Relaxed surfaces of Pd8AlGe2 (Immm)

Miller indices refer to the conventional cell with roughly a = 4.0 Å, b = 7.1 Å, c = 11.8 Å. A slab's termination, or an adsorbate's site, needn't be the most stable one. Unless it was free, the lattice is the bulk crystal's, which may come from another functional.

A (123) slab (4 Al, 8 Ge and 32 Pd atoms), relaxed in RPBE:
44
Lattice="7.2541 0 0 1.2694 10.7504 0 0 0 21.4735" pbc="T T F"
Pd 1.214 1.569 7.142
Pd 6.004 2.964 7.288
Pd 3.797 7.468 7.341
Pd 4.519 10.182 7.295
Ge 6.039 5.596 7.369
Pd 6.025 0.147 7.529
Pd 6.477 8.103 7.534
Ge 3.718 1.935 7.593
Pd 3.62 4.56 7.577
Pd 1.308 6.282 7.613
Al 1.677 8.88 7.65
Pd 7.246 4.504 9.286
Pd 2.623 10.588 9.266
Al 6.748 1.621 9.514
Pd 2.083 2.594 9.532
Ge 4.945 8.75 9.463
Ge 2.403 5.15 9.723
Pd 4.898 6.13 9.656
Pd 4.158 0.567 9.795
Pd 2.483 7.689 9.844
Pd 4.836 3.321 9.859
Pd 7.456 9.38 9.866
Pd 7.403 3.071 11.615
Pd 6.053 7.763 11.608
Pd 3.771 9.454 11.63
Pd 0.827 5.826 11.679
Pd 0.087 0.263 11.818
Ge 2.582 1.243 11.75
Pd 2.902 3.798 11.941
Al 5.491 4.772 11.959
Ge 1.31 8.393 12.011
Pd 4.993 1.888 12.187
Pd 3.632 6.555 12.207
Al 4.577 8.264 13.823
Pd 3.676 0.111 13.86
Pd 1.364 1.833 13.896
Ge 1.266 4.458 13.88
Pd 6.214 6.245 13.945
Pd 7.031 9.04 13.94
Ge 6.2 0.796 14.105
Pd 2.458 9.675 14.133
Pd 6.235 3.429 14.185
Pd 1.735 6.961 14.179
Pd 3.771 4.823 14.332

A (123) slab with CO added as an adsorbate (4 Al, 1 C, 8 Ge, 1 O and 32 Pd atoms), relaxed in RPBE with the first 22 atoms held:
46
Lattice="7.2541 0 0 1.2694 10.7504 0 0 0 21.4735" pbc="T T F"
Pd 1.214 1.569 5.892
Pd 6.004 2.964 6.038
Pd 4.519 10.182 6.045
Ge 6.039 5.596 6.119
Pd 3.797 7.468 6.091
Pd 6.025 0.147 6.279
Ge 3.718 1.935 6.343
Pd 3.62 4.56 6.327
Pd 6.477 8.103 6.284
Pd 1.308 6.282 6.363
Al 1.677 8.88 6.4
Pd 7.246 4.504 8.036
Pd 2.623 10.588 8.016
Ge 4.945 8.75 8.213
Al 6.748 1.621 8.264
Pd 2.083 2.594 8.282
Pd 4.898 6.13 8.406
Pd 4.158 0.567 8.545
Ge 2.403 5.15 8.473
Pd 4.836 3.321 8.609
Pd 2.483 7.689 8.594
Pd 7.456 9.38 8.616
Pd 7.432 3.084 10.387
Pd 0.834 5.828 10.438
Pd 6.06 7.737 10.391
Pd 3.788 9.452 10.379
Ge 2.602 1.25 10.504
Pd 0.106 0.267 10.563
Pd 2.956 3.799 10.698
Al 5.542 4.822 10.659
Ge 1.306 8.404 10.756
Pd 5.033 1.884 10.934
Pd 3.622 6.551 10.916
Pd 3.685 0.11 12.599
Ge 1.326 4.446 12.578
Al 4.567 8.249 12.564
Pd 1.362 1.836 12.651
Pd 7.031 9.014 12.701
Pd 6.234 6.221 12.813
Ge 6.21 0.771 12.859
Pd 1.769 6.97 12.917
Pd 2.462 9.683 12.873
Pd 6.246 3.445 12.989
Pd 3.827 4.879 13.137
C 5.478 4.888 14.384
O 5.577 4.948 15.56

A (123) slab with CO added as an adsorbate (4 Al, 1 C, 8 Ge, 1 O and 32 Pd atoms), relaxed in RPBE with the first 22 atoms held:
46
Lattice="7.2541 0 0 1.2694 10.7504 0 0 0 21.4735" pbc="T T F"
Pd 1.214 1.569 5.892
Pd 6.004 2.964 6.038
Pd 4.519 10.182 6.045
Ge 6.039 5.596 6.119
Pd 3.797 7.468 6.091
Pd 6.025 0.147 6.279
Ge 3.718 1.935 6.343
Pd 3.62 4.56 6.327
Pd 6.477 8.103 6.284
Pd 1.308 6.282 6.363
Al 1.677 8.88 6.4
Pd 7.246 4.504 8.036
Pd 2.623 10.588 8.016
Ge 4.945 8.75 8.213
Al 6.748 1.621 8.264
Pd 2.083 2.594 8.282
Pd 4.898 6.13 8.406
Pd 4.158 0.567 8.545
Ge 2.403 5.15 8.473
Pd 4.836 3.321 8.609
Pd 2.483 7.689 8.594
Pd 7.456 9.38 8.616
Pd 7.411 3.05 10.371
Pd 0.818 5.832 10.429
Pd 6.025 7.773 10.351
Pd 3.751 9.463 10.439
Ge 2.544 1.262 10.481
Pd 0.093 0.261 10.579
Pd 2.905 3.8 10.727
Al 5.503 4.789 10.709
Ge 1.299 8.408 10.721
Pd 4.974 1.854 10.934
Pd 3.632 6.547 10.898
Al 4.519 8.225 12.601
Pd 7.027 9.114 12.593
Pd 1.416 1.933 12.731
Ge 1.279 4.579 12.654
Pd 6.291 6.287 12.694
Pd 3.667 0.18 12.757
Ge 6.218 0.838 12.857
Pd 6.238 3.467 12.903
Pd 1.835 7.158 12.875
Pd 3.792 4.967 13.09
Pd 2.441 9.891 13.177
C 2.259 0.615 14.253
O 2.36 0.797 15.417

A (123) slab with CO added as an adsorbate (4 Al, 1 C, 8 Ge, 1 O and 32 Pd atoms), relaxed in RPBE with the first 22 atoms held:
46
Lattice="7.2541 0 0 1.2694 10.7504 0 0 0 21.4735" pbc="T T F"
Pd 1.214 1.569 5.892
Pd 6.004 2.964 6.038
Pd 4.519 10.182 6.045
Ge 6.039 5.596 6.119
Pd 3.797 7.468 6.091
Pd 6.025 0.147 6.279
Ge 3.718 1.935 6.343
Pd 3.62 4.56 6.327
Pd 6.477 8.103 6.284
Pd 1.308 6.282 6.363
Al 1.677 8.88 6.4
Pd 7.246 4.504 8.036
Pd 2.623 10.588 8.016
Ge 4.945 8.75 8.213
Al 6.748 1.621 8.264
Pd 2.083 2.594 8.282
Pd 4.898 6.13 8.406
Pd 4.158 0.567 8.545
Ge 2.403 5.15 8.473
Pd 4.836 3.321 8.609
Pd 2.483 7.689 8.594
Pd 7.456 9.38 8.616
Pd 7.431 3.1 10.414
Pd 0.863 5.839 10.429
Pd 6.06 7.748 10.366
Pd 3.783 9.442 10.385
Ge 2.607 1.247 10.51
Pd 0.12 0.273 10.551
Al 5.546 4.81 10.645
Pd 2.952 3.79 10.728
Ge 1.308 8.406 10.758
Pd 5.04 1.853 10.913
Pd 3.643 6.525 10.915
Pd 3.684 0.076 12.588
Ge 1.281 4.463 12.615
Al 4.554 8.201 12.583
Pd 1.348 1.834 12.653
Pd 6.291 6.205 12.683
Pd 7.028 8.981 12.71
Ge 6.213 0.728 12.848
Pd 1.821 6.971 12.926
Pd 2.449 9.688 12.877
Pd 6.192 3.387 13.017
Pd 3.851 4.907 13.175
C 5.016 4.058 14.589
O 5.007 3.94 15.754
